Relaxed structures: amorphous Hf60Zr28Ti12 oxide

A learned potential made each cell by melting and quenching, and DFT then relaxed it at 0 K.

A cell of the glass, with its volume free (Hf20O66Ti4Zr9), relaxed in r2SCAN+rVV10:
99
Lattice="10.6075 0 0 0 10.6075 0 0 0 10.6075" pbc="T T T"
O 1.766 9.199 0.299
O 5.059 2.651 0.456
O 4.237 5.361 0.453
Ti 5.867 0.81 0.588
O 9.743 1.34 0.588
Hf 3.605 9.077 0.811
Hf 8.71 3.129 0.927
O 2.172 3.885 0.858
O 8.754 9.557 1.122
Ti 2.629 5.749 1.402
O 2.411 1.479 1.47
Hf 7.671 7.856 1.603
Zr 5.707 4.62 1.751
O 10.274 3.732 1.963
O 3.041 7.464 2.014
O 6.067 6.585 2.124
O 9.14 6.753 2.05
O 6.421 0.51 2.179
O 7.801 4.287 2.435
Zr 9.682 0.369 2.452
Hf 1.452 2.956 2.533
O 4.747 9.156 2.464
O 1.447 5.257 2.758
O 8.494 1.911 2.923
O 3.97 5.281 3.047
O 5.723 3.193 3.174
Hf 9.897 5.346 3.232
O 0.75 1.164 3.39
Hf 4.578 7.266 3.474
O 7.084 8.506 3.493
O 9.912 9.4 3.608
O 4.07 0.772 4.017
Zr 5.792 10.305 3.967
O 2.778 3.015 4.124
Ti 7.579 3.181 4.115
O 0.404 3.902 4.427
O 0.406 6.614 4.523
O 8.634 4.81 4.75
Zr 2.228 5.173 4.721
Hf 2.184 0.799 4.784
O 6.519 1.452 4.857
Hf 4.735 2.656 4.855
O 5.892 6.32 4.999
O 3.102 6.94 5.054
Hf 0.134 8.508 5.103
O 4.873 8.693 5.057
O 1.99 9.481 5.277
Hf 7.027 7.911 5.404
O 6.355 3.713 5.552
O 8.733 2.455 5.652
O 7.021 9.851 5.734
O 8.948 7.715 5.758
O 3.949 4.23 6.136
O 1.176 1.847 6.194
Zr 9.996 3.967 6.159
O 9.751 0.007 6.343
O 3.639 1.444 6.367
Hf 7.854 0.86 6.555
O 1.398 4.783 6.588
Hf 3.443 8.282 6.62
Hf 5.843 5.21 6.738
O 0.253 8.367 7.188
Zr 2.48 3.097 7.33
O 4.737 6.936 7.513
O 9.595 5.607 7.551
O 7.233 6.856 7.553
Ti 9.263 7.717 7.65
O 5.045 9.413 7.608
Zr 0.147 0.983 7.84
O 6.22 1.252 7.891
O 7.408 4.115 7.901
O 2.244 7.036 8.014
O 2.541 9.637 7.98
O 0.215 3.205 8.052
Hf 4.071 0.486 8.158
O 8.831 1.34 8.368
O 8.124 9.105 8.374
O 4.234 2.514 8.646
O 5.231 4.804 8.67
O 2.093 1.499 8.798
Zr 0.587 5.195 8.906
Hf 6.209 8.305 8.864
O 2.485 4.326 8.978
Hf 6.166 2.957 9.079
Hf 8.092 5.498 9.24
Zr 3.717 6.068 9.177
Hf 1.178 8.458 9.192
O 10.481 10.071 9.219
O 10.069 7.149 9.316
Hf 8.605 10.566 9.929
O 4.457 7.931 10.015
O 9.629 4.506 10.115
O 4.168 0.279 10.322
O 7.269 7.095 10.259
O 6.563 9.83 10.271
O 1.811 6.401 10.39
O 7.349 1.703 10.462
Hf 3.049 2.393 10.479
O 7.101 4.265 10.583

A cell of the glass, with its volume free (Hf20O68Ti4Zr10), relaxed in r2SCAN+rVV10:
102
Lattice="10.6983 0 0 0 10.6983 0 0 0 10.6983" pbc="T T T"
Hf 9.535 5.671 0.041
O 4.979 6.649 0.039
O 2.279 0.34 0.112
Ti 2.476 2.24 0.123
O 7.196 8.594 0.106
Hf 6.007 2.286 0.432
O 2.981 8.605 0.369
O 6.177 4.291 0.593
O 4.15 1.672 0.694
Hf 8.072 10.377 0.8
O 9.565 0.99 0.899
Hf 6.592 6.986 1.223
O 9.92 7.264 1.232
O 0.257 9.624 1.158
Zr 4.068 10.162 1.276
O 2.566 6.085 1.363
Zr 1.207 8.004 1.495
Zr 10.216 2.775 1.574
O 1.809 3.164 1.636
O 6.202 0.134 1.681
O 8.071 5.597 1.714
O 10.515 4.849 1.974
O 5.303 8.507 2.16
O 5.661 2.741 2.454
O 8.295 2.767 2.571
Hf 1.751 4.893 2.739
O 5.577 5.989 2.818
O 7.789 7.926 2.805
Zr 6.87 4.328 2.878
O 2.743 8.758 2.956
O 8.544 10.481 3.006
O 3.523 0.507 3.119
Hf 9.337 6.584 3.063
O 0.757 6.893 3.228
Hf 6.725 9.584 3.407
O 10.637 2.242 3.705
Hf 4.331 7.479 3.712
Zr 4.719 1.874 3.963
O 3.031 3.353 4.135
O 2.984 5.95 4.078
Zr 8.734 1.488 4.2
O 8.323 5.178 4.175
O 6.549 0.835 4.444
O 4.961 9.343 4.581
O 0.719 4.802 4.72
Zr 2.681 10.051 4.727
O 5.819 3.633 4.865
O 9.767 7 5.139
O 0.738 8.998 5.086
Hf 1.358 6.972 5.242
Hf 1.302 2.746 5.265
O 7.391 9.075 5.279
O 1.581 0.852 5.416
Hf 4.149 4.739 5.446
O 5.154 6.54 5.391
O 8.581 3.107 5.489
O 3.03 8.131 5.517
Zr 9.433 9.144 5.701
O 4.249 1.007 5.804
Hf 9.521 5.006 5.823
O 8.934 0.421 6.025
Hf 5.939 10.363 6.242
O 2.894 3.363 6.647
O 2.959 5.892 6.682
Hf 7.045 3.436 6.761
O 0.28 3.59 6.97
Hf 4.392 7.438 7.107
O 8.146 5.077 7.208
O 0.663 6.465 7.195
O 6.262 1.468 7.256
O 5.278 4.363 7.282
O 4.494 9.417 7.316
O 9.529 8.595 7.516
Hf 4.165 2.163 7.786
O 7.078 9.669 7.841
Hf 1.944 4.721 8.061
O 6.018 6.991 8.213
O 3.092 0.641 8.25
Hf 8.192 0.601 8.319
O 8.198 2.684 8.259
O 10.171 1.05 8.472
Ti 0.402 7.746 8.581
O 3.121 7.788 8.652
Zr 10.076 3.031 8.894
Hf 7.757 8.016 8.935
O 1.15 9.419 8.866
Ti 3.297 9.723 9.05
O 2.655 3.024 9.15
O 3.546 5.343 9.23
O 5.363 2.977 9.319
O 9.529 7.063 9.266
O 0.365 4.782 9.363
Hf 5.668 5.136 9.438
O 9.006 9.86 9.707
O 4.727 10.074 10.05
O 7.485 6.132 10.059
Zr 0.273 0.08 10.202
O 7.304 1.026 10.166
O 1.156 7.053 10.186
O 0.578 2.185 10.427
Ti 3.163 6.814 10.376
O 9.139 3.651 10.671

A cell of the glass, with its volume free (Hf20O66Ti4Zr9), relaxed in r2SCAN+rVV10:
99
Lattice="10.5559 0 0 0 10.5559 0 0 0 10.5559" pbc="T T T"
O 0.978 0.375 0.079
O 2.133 5.098 0.194
O 10.427 6.354 0.265
Zr 6.92 8.91 0.285
O 6.149 7.027 0.609
O 6.169 0.529 0.696
O 3.657 2.516 0.722
Ti 7.783 1.509 0.811
O 6.47 3.153 0.843
O 8.685 8.172 0.849
O 9.139 0.283 0.978
O 4.659 5.075 1.105
O 8.163 5.107 1.087
Hf 0.135 1.759 1.302
O 0.83 8.477 1.259
O 3.477 10.347 1.352
O 3.185 7.544 1.608
Zr 2.774 4.242 1.786
O 8.859 2.468 2.107
O 5.979 9.015 2.146
Zr 9.562 6.449 2.262
Hf 4.953 6.803 2.324
O 1.467 2.697 2.412
Hf 2.219 9.187 2.528
Hf 5.159 0.268 2.58
O 0.884 5.473 2.637
Hf 7.334 3.682 2.694
O 0.808 0.193 3.013
O 7.446 6.985 3.057
O 6.321 1.801 3.154
O 3.365 5.596 3.333
O 5.892 5.091 3.377
O 3.729 2.926 3.543
O 8.577 9.544 3.526
O 8.742 4.917 3.675
O 3.495 10.543 3.828
Ti 7.125 8.61 3.894
Hf 2.18 1.631 4.059
O 10.224 7.157 4.101
O 5.104 7.757 4.139
O 2.41 8.185 4.257
Hf 1.538 6.272 4.389
O 6.024 10.155 4.411
Zr 9.973 10.487 4.642
O 7.233 3.436 4.736
Ti 7.206 5.834 4.709
Hf 4.367 4.412 4.758
O 0.357 2.194 4.946
O 8.61 1.35 5.076
Hf 6.535 1.477 5.423
Hf 4.235 9.176 5.373
Zr 9.264 3.445 5.451
O 7.698 7.587 5.474
O 1.349 0.033 5.622
O 0.286 4.943 5.634
O 2.893 5.286 5.786
O 2.759 2.201 5.861
O 5.762 5.55 5.866
O 9.874 9.001 6.069
O 5.124 3.117 6.232
O 4.811 0.53 6.339
O 8.225 5.164 6.306
Zr 9.652 6.778 6.355
O 1.089 7.158 6.53
O 5.522 8.254 6.683
O 7.407 0.03 6.819
Hf 1.045 1.793 6.988
O 3.124 8.684 6.988
O 7.374 2.543 7.08
Hf 1.132 9.179 7.116
O 9.855 2.768 7.334
Hf 6.487 4.379 7.413
Hf 3.985 1.936 7.513
Hf 1.707 5.148 7.458
Zr 7.351 8.71 7.499
O 10.404 0.292 7.847
O 2.364 0.528 8.008
Hf 8.588 1.169 8.005
O 2.197 3.245 7.975
O 8.765 7.435 8.018
O 10.454 5.391 8.213
Hf 4.395 7.571 8.26
O 5.538 5.872 8.61
O 2.728 6.389 8.628
O 5.205 3.283 8.875
O 7.738 4.629 9.049
O 6.035 8.579 9.078
O 1 8.653 9.136
O 4.489 0.824 9.262
O 8.279 9.837 9.258
O 7.999 1.976 9.709
O 3.478 8.499 9.821
Hf 9.586 4.782 9.886
Zr 2.811 10.357 9.9
Ti 5.093 2.2 10.379
Hf 6.287 5.171 10.443
Zr 10.045 9.327 10.364
O 10.461 3.127 10.489
Hf 1.904 7.032 10.519

A cell of the glass, with its volume free (Hf20O66Ti4Zr9), relaxed in r2SCAN+rVV10:
99
Lattice="10.7594 0 0 0 10.7594 0 0 0 10.7594" pbc="T T T"
O 9.672 1.851 0.057
O 9.965 5.701 0.126
Hf 10.271 10.446 0.377
O 7.101 4.093 0.738
O 5.272 9.102 0.741
Hf 3.006 4.583 0.763
O 8.101 8.346 0.826
O 5.895 1.414 0.866
Hf 7.826 2.103 1.095
Zr 0.301 2.707 1.201
O 5.61 6.64 1.29
Hf 9.833 7.335 1.265
Hf 3.761 7.85 1.3
O 8.505 0.217 1.525
Zr 4.57 0.071 1.689
O 2.445 6.323 1.685
O 0.762 0.888 1.864
O 10.676 9.139 1.937
O 2.914 9.515 2.126
O 4.464 4.195 2.226
O 1.934 3.527 2.257
Hf 6.284 5.087 2.343
O 9.438 2.983 2.37
O 0.023 6.389 2.837
O 6.984 2.608 3.041
Zr 8.184 9.707 3.024
O 6.118 10.389 2.95
O 4.135 1.428 3.174
O 8.08 5.131 3.247
O 8.618 7.771 3.191
Hf 1.139 10.167 3.235
O 3.903 7.426 3.548
Hf 3.308 3.23 3.68
Hf 1.81 6.614 3.765
Ti 8.562 3.242 3.993
O 10.001 10.354 4.071
Hf 5.964 1.197 4.354
O 1.227 8.427 4.359
Hf 9.366 6.346 4.459
O 3.022 5.097 4.619
O 5.719 5.4 4.643
O 7.647 0.094 4.674
O 2.179 10.738 4.929
O 9.613 2.117 5.125
O 1.987 2.741 5.165
O 9.201 4.498 5.239
Ti 4.491 6.874 5.163
O 4.644 2.725 5.256
O 0.577 5.886 5.255
O 7.198 2.736 5.599
O 4.877 0.216 5.744
Hf 9.23 0.222 5.865
O 8.392 7.18 5.984
O 5.679 8.027 6.016
O 2.883 7.293 6.059
Hf 5.795 4.078 6.202
Hf 3.093 1.322 6.305
Hf 1.729 4.535 6.258
Hf 1.68 9.181 6.272
O 10.386 9.462 6.675
Hf 9.095 3.372 6.887
O 7.526 10.349 7.09
O 7.454 4.813 7.25
O 0.222 3.802 7.308
O 4.745 5.64 7.252
O 1.752 0.297 7.375
O 3.069 3.232 7.399
Zr 7.003 6.926 7.375
O 3.509 9.237 7.432
Hf 5.467 9.845 7.367
O 9.095 1.475 7.56
O 4.185 0.812 8.094
O 2.14 5.48 8.079
O 10.19 6.478 8.109
O 1.408 8.373 8.192
O 5.573 3.374 8.286
Zr 3.283 7.319 8.382
Hf 10.047 8.391 8.458
Ti 3.849 4.371 8.607
O 5.393 8.062 8.558
Ti 7.955 0.495 8.688
O 7.992 8.063 8.686
O 9.108 3.914 8.95
Zr 0.062 5.002 9.193
Zr 2.586 10.321 9.187
O 6.217 10.567 9.201
Zr 7.221 4.237 9.42
O 9.165 10.216 9.406
O 6.682 6.091 9.517
Hf 5.167 1.636 9.701
O 7.287 2.072 9.703
O 1.015 0.233 10.031
O 3.671 5.812 9.952
O 4.01 3.316 10.195
O 3.078 8.415 10.157
Zr 6.586 7.966 10.395
O 10.558 8.403 10.403
O 1.327 3.914 10.544
O 3.696 0.552 10.63

A cell of the glass, with its volume free (Hf20O68Ti4Zr10), relaxed in r2SCAN+rVV10:
102
Lattice="10.6897 0 0 0 10.6897 0 0 0 10.6897" pbc="T T T"
O 9.458 8.051 0.061
O 2.224 8.077 0.203
O 8.908 10.577 0.253
O 1.836 1.348 0.387
Hf 7.598 1.413 0.371
O 3.535 5.731 0.422
O 4.961 8.323 0.525
O 3.814 3.137 0.725
O 8.837 4.758 0.686
O 0.877 3.893 0.941
Hf 0.377 8.678 1.014
O 7.531 6.951 1.125
Ti 3.596 7.453 1.254
Hf 7.777 8.958 1.331
O 4.141 0.455 1.397
O 5.774 4.774 1.543
O 6.796 0.071 1.672
Ti 9.944 3.545 1.678
Zr 2.764 4.399 1.894
O 7.841 2.714 2.039
Zr 7.511 5.271 2.178
O 0.635 7.072 2.172
O 0.813 10.279 2.168
O 9.407 9.082 2.417
Zr 2.438 0.719 2.46
O 3.464 6.308 2.842
O 3.466 9.108 2.946
Hf 5.248 10.321 2.934
O 1.858 2.505 3.046
O 6.441 8.571 2.967
O 9.531 4.854 3.106
O 10.079 2.125 3.168
O 3.849 3.94 3.66
O 1.343 4.868 3.701
Hf 10.328 10.242 3.845
O 3.881 0.969 3.92
Hf 0.052 6.481 3.876
Zr 8.119 2.148 3.983
O 6.248 1.1 4.119
O 7.45 6.125 4.105
O 8.492 0.159 4.342
O 6.743 3.654 4.592
O 10.234 8.388 4.631
Hf 4.875 2.579 4.719
Zr 0.79 3.006 4.688
Hf 3.03 5.562 4.728
Hf 6.198 7.57 4.696
O 1.602 10.332 4.673
O 1.803 7.244 4.87
Hf 3.042 8.885 4.964
O 5.188 9.478 5.004
O 9.325 3.336 5.459
O 4.294 7.111 5.474
O 10.606 1.19 5.674
O 7.601 8.49 5.688
Hf 7.897 4.858 5.83
Hf 6.931 10.425 5.815
O 2.268 2.222 5.91
O 4.202 4.637 6.113
O 9.678 6.117 6.138
O 1.539 4.605 6.193
O 7.389 1.644 6.289
Hf 9.504 8.298 6.503
O 6.531 6.228 6.573
O 4.801 2.18 6.655
Hf 1.502 0.47 6.809
O 2.834 9.607 6.901
O 8.781 10.278 6.994
Hf 9.228 1.843 7.103
Ti 4.843 6.254 7.256
O 0.415 9.273 7.345
Hf 3.216 3.398 7.511
O 7.524 3.75 7.554
O 5.999 10.489 7.612
Hf 0.446 5.302 7.789
Hf 6.236 1.851 8.152
O 10.064 3.423 8.188
O 1.547 6.847 8.177
O 4.515 7.801 8.202
O 10.679 0.938 8.348
O 8.82 7.983 8.312
O 2.399 1.587 8.422
O 4.251 5.118 8.509
Hf 2.068 8.671 8.729
O 8.151 1.325 8.856
O 1.723 4.038 8.856
O 4.556 2.778 9.025
O 9.531 5.755 9.065
Zr 9.387 9.921 9.071
Zr 5.381 9.297 9.288
Hf 8.456 4.048 9.429
O 3.497 10.034 9.495
O 6.922 5.639 9.582
Zr 0.778 2.412 9.716
Ti 8.216 6.975 9.834
O 0.598 9.557 9.816
O 7.247 8.815 9.923
O 5.812 0.697 9.963
O 6.768 3.075 10.105
Zr 3.73 1.261 10.24
Zr 5.096 4.488 10.36
O 9.551 2.52 10.684

A cell of the glass, with its volume free (Hf20O66Ti4Zr9), relaxed in r2SCAN+rVV10:
99
Lattice="10.7451 0 0 0 10.7451 0 0 0 10.7451" pbc="T T T"
O 10.281 0.318 0.103
O 4.824 0.868 0.093
O 7.165 6.083 0.105
O 1.23 5.491 0.323
O 4.576 6.065 0.441
Hf 8.596 7.541 0.429
Hf 0.695 1.927 0.494
O 7.239 3.444 0.491
Zr 3.085 4.734 0.509
O 7.486 0.473 0.634
O 1.541 7.98 0.761
O 1.851 0.086 0.958
O 4.5 9.157 0.99
O 2.411 2.818 1.165
O 4.834 3.504 1.211
Hf 0.29 9.552 1.314
Hf 6.224 4.976 1.475
O 6.858 8.307 1.557
Zr 5.918 10.484 1.667
O 9.926 7.634 2.092
Hf 1.049 6.452 2.212
O 0.037 2.163 2.338
O 9.32 10.195 2.398
Ti 3.859 2.467 2.535
O 2.811 5.193 2.504
O 4.615 0.888 2.704
O 7.581 5.057 2.834
O 5.326 6.345 2.804
O 0.078 4.974 3.031
Ti 6.242 7.875 3.351
Zr 9.385 1.27 3.549
O 0.755 9.466 3.456
O 2.182 7.298 3.618
O 6.344 9.858 3.613
O 5.01 3.529 3.744
O 7.769 2.296 3.775
O 2.679 2.425 3.949
Zr 9.366 8.713 3.907
Hf 1.016 3.683 4.113
Hf 3.829 6.185 4.164
O 7.721 7.6 4.32
O 4.608 8.203 4.267
Hf 7.094 4.066 4.438
O 9.142 10.484 4.894
O 10.572 2.297 4.993
O 2.648 4.663 5.11
O 10.564 7.471 5.066
Hf 1.582 8.599 5.052
Hf 5.185 9.945 5.343
O 5.403 5.615 5.388
Hf 4.091 3.037 5.528
O 8.53 4.845 5.472
O 5.045 1.185 5.614
O 0.327 4.652 5.933
O 2.749 7.097 6.15
O 3.134 9.772 6.13
O 6.134 3.409 6.263
O 0.555 9.761 6.445
Hf 9.376 6.323 6.497
O 6.89 10.379 6.604
O 8.6 1.795 6.707
O 2.676 1.918 6.654
O 5.372 8.45 6.715
O 8.912 8.504 6.829
Hf 9.426 10.565 6.89
Hf 10.248 3.016 6.981
Zr 6.588 1.613 7.131
Hf 1.912 5.391 7.055
O 3.819 4.329 7.256
Hf 1.874 0.2 7.423
Hf 5.823 5.339 7.379
O 7.505 6.533 7.397
O 0.094 1.156 7.703
O 0.216 6.53 7.785
Zr 3.641 8.098 7.836
Zr 7.144 8.567 7.783
O 9.226 4.415 7.947
O 1.364 3.7 8.18
O 4.863 1.902 8.258
Ti 3.031 2.786 8.373
O 5.139 6.807 8.618
O 8.531 10.378 8.709
O 2.504 6.584 8.787
O 2.261 9.431 8.781
O 6.516 4.265 8.897
O 7.353 1.907 9.082
O 2.359 1.244 9.292
O 4.72 9.184 9.268
O 3.862 3.693 9.712
Zr 8.433 4.344 9.797
Hf 0.675 6.999 9.759
O 7.308 8.355 9.782
Ti 8.635 0.879 10.057
Zr 5.66 2.615 10.105
O 9.763 2.694 10.209
O 9.612 6.021 10.26
O 10.131 8.531 10.33
Hf 3.339 10.34 10.411
Hf 5.499 7.707 10.533
